Relaxed crystal structures

CrVO3 (P1), relaxed in r2SCAN+U:
{"group": "P1", "cell": {"a": 4.998, "b": 5.413, "c": 7.394, "alpha": 96.56, "beta": 90.12, "gamma": 89.95}, "sites": [["Cr", "1a", 0, 0, 0], ["Cr", "1a", 0.001, 0.0023, 0.5006], ["Cr", "1a", 0.0028, 0.6101, 0.6933], ["Cr", "1a", 0.5009, 0.1123, 0.1941], ["V", "1a", 0.4995, 0.5037, 0.4954], ["V", "1a", 0.501, 0.5071, 0.9935], ["V", "1a", 0.502, 0.1054, 0.698], ["V", "1a", 0.9999, 0.6054, 0.1952], ["O", "1a", 0.1473, 0.9564, 0.7511], ["O", "1a", 0.1558, 0.653, 0.4457], ["O", "1a", 0.1962, 0.304, 0.0965], ["O", "1a", 0.3045, 0.8099, 0.0974], ["O", "1a", 0.3431, 0.4568, 0.7516], ["O", "1a", 0.3488, 0.1523, 0.4443], ["O", "1a", 0.6537, 0.1487, 0.9442], ["O", "1a", 0.6539, 0.4598, 0.2438], ["O", "1a", 0.6955, 0.8041, 0.5932], ["O", "1a", 0.8081, 0.3063, 0.5933], ["O", "1a", 0.8462, 0.656, 0.9394], ["O", "1a", 0.8485, 0.9602, 0.25]]}
